Relaxed crystal structures

Ba2PaMoO6 (Fm-3m), relaxed in r2SCAN+U:
{"group": "Fm-3m", "cell": {"a": 8.564}, "sites": [["Ba", "8c", 0.25, 0.25, 0.25], ["Pa", "4a", 0, 0, 0], ["Mo", "4b", 0.5, 0.5, 0.5], ["O", "24e", 0.2527, 0, 0]]}

Ra2TaMoO6 (Fm-3m), relaxed in r2SCAN:
{"group": "Fm-3m", "cell": {"a": 8.296}, "sites": [["Ra", "8c", 0.25, 0.25, 0.25], ["Ta", "4a", 0, 0, 0], ["Mo", "4b", 0.5, 0.5, 0.5], ["O", "24e", 0.2425, 0, 0]]}

Ra2NbMoO6 (Fm-3m), relaxed in r2SCAN+U:
{"group": "Fm-3m", "cell": {"a": 8.322}, "sites": [["Ra", "8c", 0.25, 0.25, 0.25], ["Nb", "4a", 0, 0, 0], ["Mo", "4b", 0.5, 0.5, 0.5], ["O", "24e", 0.2416, 0, 0]]}

Ra2WMoO6 (R-3m), relaxed in r2SCAN+U:
{"group": "R-3m", "cell": {"a": 5.895, "c": 14.211}, "sites": [["Ra", "6c", 0, 0, 0.2487], ["W", "3a", 0, 0, 0], ["Mo", "3b", 0, 0, 0.5], ["O", "18h", 0.1613, 0.8387, 0.0788]]}
